Relaxed point defects in CuTa2Zn2N5 (Cmc21)

Each is one defect in a periodic cell, named by the atoms that it adds and removes. Nearby atoms may have rearranged, and its site needn't be the most stable one. Unless it was free, the lattice is the bulk crystal's, which may come from another functional.

Ta in place of one N atom (Cu8N39Ta17Zn16, charge -3, atomic moments summing to 0.7 μB), loosely relaxed in r2SCAN:
80
Lattice="-8.2394 -2.834 -5.3711 8.2394 2.834 -5.3711 8.2394 -8.502 0" pbc="T T T"
Ta 9.834 -7.85 -8.824
N 3.214 -6.62 -8.77
N 6.313 -6.448 -8.787
N 1.805 -3.78 -8.829
N 4.986 -3.693 -8.662
N 5.179 -9.449 -8.639
N 3.05 -0.79 -8.642
N 0.012 -0.577 -8.606
Ta 6.556 -4.641 -8.055
Cu 0.007 -4.523 -8.053
Zn 4.807 -7.605 -8.011
Zn 3.403 -4.775 -8.021
Ta 1.483 -2.026 -7.987
Ta -1.451 -1.888 -8.022
Zn 4.73 -1.801 -8.03
Zn 11.945 -7.096 -7.705
Cu 7.814 -7.064 -7.648
N 1.704 -7.591 -6.292
N 9.958 -4.829 -6.249
N -4.94 -1.9 -6.182
N -1.754 -7.65 -6.102
N 6.488 -4.771 -6.085
N -1.721 -2.052 -6.071
N 6.608 0.829 -6.094
N 4.957 -7.563 -5.988
N -0.024 -4.798 -5.986
N 3.221 -4.758 -5.997
N -3.252 -4.734 -5.957
N 13.279 -4.703 -6.021
N 1.772 -2.097 -6.036
N 5.041 -1.887 -6.02
N 8.235 -1.912 -6.009
N 11.458 -1.911 -6.033
Ta 1.589 -9.555 -5.813
N 3.408 0.919 -5.808
N 8.088 -7.651 -5.737
Ta 9.892 -6.722 -5.748
Ta -1.631 -9.482 -5.372
Zn 4.842 -9.46 -5.36
Zn 3.268 -6.684 -5.361
Ta 6.493 -6.622 -5.356
Ta -1.65 -3.872 -5.358
Cu 8.295 -3.929 -5.388
Zn 11.571 -3.821 -5.418
Zn -4.898 -3.709 -5.364
Cu 0.019 -1.166 -5.391
Ta 6.609 -1.003 -5.367
Ta 9.885 -1.028 -5.403
Cu 0.068 -6.855 -5.323
Zn -3.395 -6.628 -5.306
Ta 1.63 -3.929 -5.347
Zn 4.848 -3.758 -5.332
Zn 3.395 -0.98 -5.322
Cu 8.293 1.824 -5.278
Zn 13.277 -6.565 -5.233
N 9.973 -6.495 -3.686
N 5.263 -9.376 -3.362
N 3.214 -6.718 -3.358
N 6.524 -6.452 -3.388
N 1.743 -3.754 -3.39
N -1.748 -3.697 -3.401
N 6.461 -0.884 -3.417
N -0.024 -6.654 -3.309
N 4.98 -3.798 -3.306
N 8.195 -3.707 -3.338
N 0.108 -0.967 -3.312
N 3.251 -0.981 -3.309
Ta 1.621 -7.736 -2.886
Ta 9.853 -4.698 -2.88
Cu 8.422 -7.386 -2.751
Zn 3.419 0.975 -2.84
Zn 4.918 -7.502 -2.674
Zn 3.351 -4.85 -2.669
Cu -0.02 -4.643 -2.707
Ta 6.587 -4.639 -2.695
Ta -1.514 -1.868 -2.691
Ta 1.706 -1.901 -2.707
Zn 4.879 -1.909 -2.612
N 8.084 -7.631 -0.825
N 1.735 -2.016 -0.736

Ta in place of one N atom (Cu8N39Ta17Zn16, charge -5, atomic moments summing to 0.7 μB), loosely relaxed in r2SCAN:
80
Lattice="-8.2394 -2.834 -5.3711 8.2394 2.834 -5.3711 8.2394 -8.502 0" pbc="T T T"
Ta 9.863 -7.857 -8.82
N 6.278 -6.441 -8.8
N 1.845 -3.831 -8.762
N 3.193 -6.666 -8.75
N 4.985 -3.702 -8.651
N 3.057 -0.805 -8.659
N 5.194 -9.448 -8.626
N 0.022 -0.47 -8.585
Cu 0.01 -4.541 -8.068
Ta -1.409 -1.903 -8.058
Zn 4.801 -7.615 -8.01
Zn 3.421 -4.827 -8.002
Ta 6.564 -4.642 -8.044
Ta 1.447 -2.032 -8.025
Zn 4.739 -1.806 -7.998
Cu 7.787 -7.061 -7.691
Zn 11.989 -7.107 -7.697
N 9.957 -4.809 -6.272
N 1.711 -7.542 -6.237
N -4.946 -1.884 -6.16
N -1.778 -7.639 -6.101
N 6.486 -4.75 -6.078
N -1.725 -2.053 -6.083
N 1.799 -2.08 -6.058
N 6.567 0.827 -6.149
N 4.954 -7.543 -5.988
N -0.02 -4.798 -5.98
N -3.256 -4.738 -5.95
N 3.241 -4.735 -5.984
N 13.26 -4.684 -6.025
N 5.083 -1.86 -5.996
N 8.241 -1.934 -5.981
N 11.423 -1.895 -6.007
Ta 9.901 -6.784 -5.929
Ta 1.576 -9.542 -5.849
N 8.052 -7.657 -5.759
N 3.477 0.94 -5.808
Ta -1.649 -9.478 -5.375
Zn 4.862 -9.446 -5.391
Ta 6.502 -6.611 -5.36
Cu 8.321 -3.951 -5.386
Ta -1.647 -3.865 -5.373
Ta 1.635 -3.905 -5.367
Zn 11.519 -3.831 -5.4
Zn -4.896 -3.708 -5.37
Cu 0.029 -1.176 -5.427
Cu 0.036 -6.861 -5.321
Zn 3.27 -6.66 -5.348
Zn -3.421 -6.628 -5.297
Zn 4.86 -3.731 -5.323
Zn 3.418 -0.952 -5.332
Ta 6.661 -0.965 -5.314
Ta 9.848 -1.006 -5.332
Zn 13.295 -6.544 -5.22
Cu 8.333 1.602 -5.196
N 9.954 -6.514 -3.779
N 5.264 -9.356 -3.39
N 6.523 -6.456 -3.386
N -1.752 -3.706 -3.417
N 1.744 -3.749 -3.408
N 0.106 -0.955 -3.351
N 6.424 -0.928 -3.364
N 3.226 -6.705 -3.349
N -0.042 -6.617 -3.3
N 4.968 -3.803 -3.296
N 8.197 -3.744 -3.322
N 3.243 -0.96 -3.313
Ta 1.611 -7.707 -2.891
Ta 9.84 -4.774 -2.852
Zn 3.374 1.022 -2.873
Zn 4.914 -7.495 -2.673
Cu 8.476 -7.384 -2.717
Cu -0.021 -4.614 -2.682
Ta 6.577 -4.648 -2.691
Ta -1.515 -1.863 -2.722
Ta 1.696 -1.89 -2.724
Zn 3.33 -4.845 -2.642
Zn 4.842 -1.915 -2.599
N 8.072 -7.65 -0.779
N 1.776 -2.025 -0.763

Ta in place of one Cu atom (Cu7N40Ta17Zn16, charge +4), loosely relaxed in r2SCAN:
80
Lattice="-8.2394 -2.834 -5.3711 8.2394 2.834 -5.3711 8.2394 -8.502 0" pbc="T T T"
N 6.652 -6.57 -8.775
N 9.826 -6.562 -8.766
N 1.741 -3.72 -8.817
N 5.039 -9.474 -8.671
N 3.247 -6.616 -8.69
N 5.034 -3.789 -8.7
N 3.2 -0.964 -8.68
N 0 -0.897 -8.721
Ta 8.236 -7.533 -8.145
Cu 0.005 -4.589 -8.05
Ta 6.594 -4.622 -8.063
Ta -1.677 -1.926 -8.077
Ta 1.685 -1.926 -8.088
Zn 4.771 -7.637 -7.96
Zn 3.378 -4.739 -8.011
Ta 9.878 -4.616 -8.047
Zn 4.895 -1.887 -8.033
Zn 3.471 0.866 -7.955
N 8.237 -7.524 -6.199
N -1.719 -7.628 -6.114
N 1.714 -7.623 -6.116
N 6.492 -4.852 -6.113
N 9.982 -4.851 -6.098
N -1.736 -1.997 -6.127
N 1.732 -1.994 -6.139
N 6.515 0.843 -6.103
N 5.026 -7.539 -5.974
N -3.222 -4.717 -6.001
N -0.007 -4.736 -6.007
N 3.211 -4.719 -6.006
N 13.264 -4.725 -5.988
N -5.011 -1.873 -5.987
N 5.009 -1.884 -6.026
N 8.235 -1.92 -6.022
N 11.46 -1.898 -6.025
N 3.204 0.968 -5.973
Ta 1.669 -9.455 -5.463
Cu 8.245 1.748 -5.477
Cu -0.009 -6.715 -5.362
Zn -3.396 -6.589 -5.357
Cu 8.233 -3.922 -5.425
Ta -1.649 -3.84 -5.386
Ta 1.635 -3.834 -5.393
Cu 0.001 -1.088 -5.391
Ta 6.593 -1.014 -5.421
Ta 9.882 -1.014 -5.423
Zn 4.89 -9.455 -5.31
Zn 3.349 -6.577 -5.332
Ta 6.561 -6.641 -5.35
Ta 9.911 -6.644 -5.342
Zn 13.144 -6.615 -5.329
Zn -4.875 -3.785 -5.347
Zn 4.828 -3.743 -5.332
Zn 11.629 -3.749 -5.329
Zn 3.371 -0.959 -5.319
N 6.494 -6.495 -3.398
N 9.984 -6.491 -3.387
N 8.242 -3.755 -3.362
N -1.733 -3.656 -3.421
N 1.728 -3.663 -3.431
N 6.515 -0.88 -3.444
N 5.003 -9.447 -3.299
N -0.002 -6.571 -3.297
N 3.2 -6.623 -3.316
N 5.019 -3.775 -3.332
N 0 -0.905 -3.343
N 3.216 -0.945 -3.313
Cu 8.233 -7.387 -2.724
Zn 3.37 -4.706 -2.665
Ta 6.596 -4.632 -2.72
Ta 9.88 -4.63 -2.718
Cu 0.003 -4.54 -2.686
Ta -1.634 -1.826 -2.705
Ta 1.64 -1.835 -2.708
Zn 4.855 -7.564 -2.642
Zn 4.857 -1.905 -2.645
Zn 3.364 0.914 -2.644
N 1.726 -1.993 -0.73
N 8.249 -7.551 -0.585
Ta 6.582 -6.625 -0.101

Ta in place of one Cu atom (Cu7N40Ta17Zn16, charge +3, atomic moments summing to 0.7 μB), loosely relaxed in r2SCAN:
80
Lattice="-8.2394 -2.834 -5.3711 8.2394 2.834 -5.3711 8.2394 -8.502 0" pbc="T T T"
N 1.739 -3.731 -8.797
N 5.034 -9.478 -8.671
N 3.236 -6.616 -8.707
N 6.515 -6.473 -8.73
N 9.968 -6.467 -8.724
N 5.012 -3.761 -8.696
N 3.175 -0.95 -8.669
N -0.008 -1 -8.591
Ta 8.241 -7.531 -8.499
Zn 4.789 -7.616 -7.993
Zn 3.382 -4.753 -8.01
Cu 0.007 -4.62 -8.041
Ta 6.582 -4.577 -8.039
Ta 9.903 -4.572 -8.034
Ta -1.705 -1.949 -8.037
Ta 1.692 -1.946 -8.036
Zn 4.862 -1.874 -8.015
Zn 3.443 0.909 -7.982
N 8.237 -7.378 -6.408
N -1.704 -7.629 -6.176
N 1.708 -7.622 -6.174
N 6.464 -4.789 -6.089
N 10.008 -4.79 -6.083
N -1.739 -2.022 -6.082
N 1.738 -2.016 -6.082
N 6.53 0.844 -6.075
N 5.017 -7.545 -6.01
N -3.228 -4.724 -5.987
N -0.01 -4.738 -5.999
N 3.209 -4.72 -6.007
N 13.266 -4.738 -6.006
N -5 -1.886 -5.992
N 4.998 -1.866 -6.009
N 8.234 -1.9 -6.014
N 11.466 -1.879 -6.015
N 3.212 0.966 -5.998
N 0.012 -10.352 -5.475
Ta 6.587 -6.637 -5.47
Ta 9.881 -6.638 -5.46
Cu 8.235 -3.903 -5.452
Ta -1.723 -9.413 -5.398
Ta 1.74 -9.406 -5.39
Cu -0.007 -6.724 -5.361
Ta -1.652 -3.866 -5.352
Ta 1.635 -3.862 -5.358
Ta 6.587 -1.013 -5.396
Ta 9.882 -1.013 -5.399
Cu 8.239 1.771 -5.353
Zn 4.9 -9.443 -5.313
Zn -3.375 -6.599 -5.349
Zn 3.363 -6.586 -5.348
Zn 13.127 -6.616 -5.328
Zn -4.88 -3.783 -5.332
Zn 4.822 -3.737 -5.331
Zn 11.635 -3.746 -5.342
Zn 3.364 -0.931 -5.3
Cu 0 -1.33 -5.248
N 6.511 -6.526 -3.491
N 9.968 -6.523 -3.477
N 8.243 -3.77 -3.375
N -1.747 -3.676 -3.386
N 1.739 -3.682 -3.395
N 6.507 -0.899 -3.422
N 5.024 -9.445 -3.3
N 0.004 -6.583 -3.321
N 3.235 -6.599 -3.33
N 5.023 -3.773 -3.333
N 0.003 -0.947 -3.285
N 3.219 -0.947 -3.289
Cu 8.238 -7.477 -3.21
Ta 6.599 -4.669 -2.771
Ta 9.882 -4.665 -2.767
Zn 4.887 -7.552 -2.661
Zn 3.39 -4.707 -2.651
Cu 0 -4.544 -2.684
Ta 1.659 -1.853 -2.678
Ta -1.65 -1.846 -2.677
Zn 3.333 0.937 -2.652
Zn 4.859 -1.918 -2.626
N 1.707 -1.99 -0.702

Ta in place of one Zn atom (Cu8N40Ta17Zn15, charge +3), loosely relaxed in r2SCAN:
80
Lattice="-8.2394 -2.834 -5.3711 8.2394 2.834 -5.3711 8.2394 -8.502 0" pbc="T T T"
N 6.547 -6.524 -8.794
N 9.995 -6.526 -8.796
N 1.735 -3.682 -8.807
N 5.016 -9.458 -8.68
N 3.219 -6.614 -8.692
N 5.014 -3.792 -8.697
N 0.012 -0.962 -8.691
N 3.251 -0.885 -8.679
Ta 6.588 -4.682 -8.084
Ta 9.841 -4.619 -8.077
Ta -1.644 -1.855 -8.071
Ta 1.621 -1.884 -8.09
Ta 3.321 0.959 -8.095
Zn 4.874 -7.551 -8.024
Cu 8.253 -7.46 -8.021
Zn 3.37 -4.738 -8.017
Cu 0.004 -4.57 -8.038
Zn 4.966 -1.944 -8.008
N -1.725 -7.674 -6.11
N 1.716 -7.655 -6.13
N 9.946 -4.855 -6.122
N 6.501 -4.834 -6.119
N -1.736 -1.996 -6.098
N 1.715 -1.988 -6.144
N 6.534 0.829 -6.124
N 3.236 0.933 -6.145
N 8.243 -7.555 -5.981
N 5.011 -7.548 -5.992
N 0.001 -4.751 -5.998
N -3.205 -4.737 -6
N 3.213 -4.714 -6.004
N 13.248 -4.74 -6.003
N -5.041 -1.889 -5.965
N 5.021 -1.886 -6.008
N 8.237 -1.926 -5.995
N 11.453 -1.904 -6.015
Ta 1.606 -9.48 -5.457
Ta -1.651 -9.499 -5.397
Zn 4.889 -9.43 -5.435
Cu 0 -6.763 -5.35
Ta 6.581 -6.652 -5.382
Ta 9.858 -6.657 -5.381
Zn 3.355 -6.592 -5.352
Cu 8.227 -3.941 -5.361
Zn -4.863 -3.812 -5.443
Ta -1.634 -3.841 -5.398
Ta 1.639 -3.831 -5.401
Cu -0.004 -1.087 -5.379
Ta 6.606 -1.011 -5.387
Ta 9.884 -1.015 -5.409
Cu 8.259 1.743 -5.385
Zn -3.37 -6.628 -5.349
Zn 13.189 -6.593 -5.304
Zn 4.871 -3.781 -5.334
Zn 11.608 -3.773 -5.329
Zn 3.374 -1.001 -5.319
N 6.494 -6.516 -3.414
N 9.968 -6.512 -3.443
N -1.716 -3.654 -3.418
N 1.735 -3.659 -3.436
N 6.516 -0.841 -3.424
N 4.952 -9.48 -3.294
N -0.022 -6.559 -3.309
N 3.182 -6.613 -3.319
N 5.025 -3.78 -3.318
N 8.239 -3.753 -3.32
N 0.005 -0.936 -3.323
N 3.217 -0.925 -3.328
Cu 8.248 -7.404 -2.695
Zn 3.37 -4.708 -2.659
Ta 6.598 -4.668 -2.708
Ta 9.879 -4.662 -2.728
Cu 0.022 -4.541 -2.658
Zn 4.879 -1.899 -2.658
Ta -1.593 -1.85 -2.699
Ta 1.652 -1.84 -2.707
Zn 3.368 0.942 -2.652
Zn 4.863 -7.472 -2.627
N 1.74 -1.999 -0.733
N 8.227 -7.58 -0.646

Zn in place of one Cu atom (Cu17N90Ta36Zn37, charge +1), relaxed in r2SCAN:
180
Lattice="8.2394 8.502 -5.3711 -8.2394 8.502 5.3711 8.2394 -2.834 10.7422" pbc="T T T"
N 6.571 10.491 -3.426
N 8.241 7.571 -3.302
Ta 6.584 6.633 -2.72
Zn 4.871 9.449 -2.656
N 6.51 6.498 -0.76
N 9.971 6.498 -0.758
N 1.732 9.336 -0.755
N 1.728 3.679 -0.749
N 8.242 9.463 -0.691
N 1.728 14.995 -0.742
N 5.024 3.773 -0.639
N 3.224 6.615 -0.64
N 5.036 9.453 -0.638
N 3.226 12.271 -0.64
Ta 1.651 1.851 -0.047
Cu 0.003 4.58 0.015
Zn 3.376 4.732 0.018
Ta 6.598 4.666 -0.029
Cu 8.234 7.41 0.003
Ta 1.646 7.507 -0.031
Zn 4.876 7.562 0.029
Zn 11.61 7.559 0.029
Cu 0.001 10.226 0.012
Ta 6.594 10.347 -0.006
Zn 3.364 10.386 0.029
Ta 1.646 13.158 -0.037
Cu -0.003 15.878 0.01
N 1.674 1.984 1.947
N 6.508 4.834 1.932
N 9.964 4.839 1.936
N -1.727 7.666 1.935
N 1.732 7.665 1.934
N 6.503 10.501 1.948
N -1.73 13.317 1.93
N 1.73 13.312 1.932
N 5.01 1.886 2.047
N 3.218 4.72 2.042
N 5.027 7.555 2.045
N 8.24 7.583 2.046
N 11.456 7.564 2.047
N 3.219 10.386 2.047
N 0.003 4.747 2.07
N 0.001 10.409 2.062
N 5.023 13.222 2.053
Zn 0.003 0.984 2.644
Zn 3.372 0.936 2.717
Ta -1.644 3.848 2.657
Ta 1.65 3.845 2.657
Zn 4.879 3.77 2.713
Cu 8.237 3.937 2.701
Zn -3.37 6.623 2.713
Zn 3.372 6.614 2.713
Zn 13.109 6.613 2.711
Ta 6.602 6.665 2.655
Ta 9.88 6.67 2.655
Cu 0.004 6.779 2.707
Zn 4.864 9.433 2.721
Ta -1.642 9.497 2.656
Ta 1.642 9.495 2.658
Cu 8.238 9.606 2.688
Zn -3.377 12.271 2.712
Zn 3.374 12.264 2.721
Ta 6.597 12.335 2.671
Cu 0 12.428 2.708
Ta 1.657 15.131 2.654
N 6.51 0.83 4.622
N -1.727 3.661 4.616
N 1.733 3.662 4.615
N 6.514 6.5 4.618
N 9.969 6.506 4.619
N -1.727 9.33 4.621
N 1.73 9.332 4.622
N 6.512 12.171 4.633
N 3.207 0.949 4.734
N 5.022 3.773 4.732
N 8.24 3.757 4.748
N 11.455 3.781 4.735
N -3.215 6.606 4.733
N 3.216 6.605 4.73
N 13.262 6.613 4.74
N -5.021 9.44 4.742
N 5.024 9.44 4.738
N 8.24 9.431 4.736
N 11.456 9.45 4.735
N 3.216 12.274 4.738
N 0.001 6.584 4.754
N 0.001 12.252 4.753
Ta 6.597 4.669 5.342
Ta 9.88 4.675 5.342
Ta -1.641 7.501 5.344
Ta 1.643 7.502 5.344
Ta 6.598 10.336 5.347
Ta 9.88 10.342 5.346
Ta 1.642 13.168 5.346
Cu 8.237 1.734 5.382
Ta 1.649 1.846 5.364
Zn 4.878 1.889 5.396
Cu 0.001 4.561 5.391
Zn -3.368 4.728 5.406
Zn 3.378 4.728 5.406
Zn 13.11 4.722 5.398
Cu 8.239 7.406 5.376
Zn -4.872 7.547 5.397
Zn 4.874 7.551 5.397
Zn 11.601 7.567 5.396
Cu 0 10.225 5.39
Zn -3.357 10.39 5.397
Zn 3.369 10.388 5.403
Zn 4.871 13.224 5.406
N 6.516 -0.829 7.318
N 1.731 2.003 7.318
N 6.511 4.836 7.306
N 9.971 4.84 7.306
N -1.732 7.666 7.308
N 1.723 7.668 7.308
N 6.512 10.502 7.311
N 9.971 10.502 7.31
N 5.02 1.895 7.416
N 8.238 1.92 7.432
N 11.457 1.896 7.414
N -0.003 4.744 7.439
N 3.212 4.729 7.423
N 13.269 4.725 7.425
N -5.027 7.55 7.425
N 5.021 7.558 7.418
N 8.243 7.581 7.427
N 11.469 7.56 7.416
N -0.007 10.412 7.438
N 3.211 10.395 7.422
N 5.021 13.229 7.427
Ta 6.597 1.007 8.023
Ta 9.88 1.006 8.022
Ta 1.641 3.839 8.041
Ta 6.598 6.667 8.025
Ta 9.885 6.67 8.024
Ta -1.647 9.496 8.029
Ta 1.638 9.499 8.031
Ta 6.595 12.332 8.032
Zn 3.37 0.943 8.089
Zn 4.872 3.782 8.084
Zn 11.599 3.778 8.083
Cu 8.243 3.946 8.074
Zn -3.36 6.603 8.087
Zn 3.364 6.617 8.087
Cu -0.004 6.771 8.08
Zn 4.867 9.443 8.078
Zn 11.606 9.443 8.083
Cu 8.243 9.606 8.07
Zn 3.361 12.28 8.087
N 6.514 0.848 9.994
N 1.729 3.673 10.004
N 6.509 6.503 9.99
N 1.728 9.336 9.997
N 6.508 12.164 9.999
N 5.021 3.781 10.105
N 8.242 3.76 10.121
N -3.218 6.609 10.108
N -0.002 6.591 10.13
N 3.212 6.615 10.107
N 5.02 9.44 10.1
N 8.242 9.413 10.115
N 8.241 -1.914 10.162
Ta 6.592 -0.981 10.694
Ta 6.598 4.674 10.712
Ta -1.644 7.504 10.72
Ta 1.64 7.508 10.72
Ta 6.597 10.327 10.704
Zn 4.866 1.901 10.765
Cu 0 4.569 10.77
Zn 3.37 4.734 10.775
Zn 4.871 7.556 10.77
Zn 3.368 10.398 10.764
N 1.724 7.672 12.69
N 5.027 1.892 12.788
N 3.212 4.726 12.795
N -0.002 4.753 12.823
N 5.021 7.556 12.791
Ta 1.639 3.83 13.405
Zn 3.368 6.609 13.455
Cu 0.002 6.777 13.471
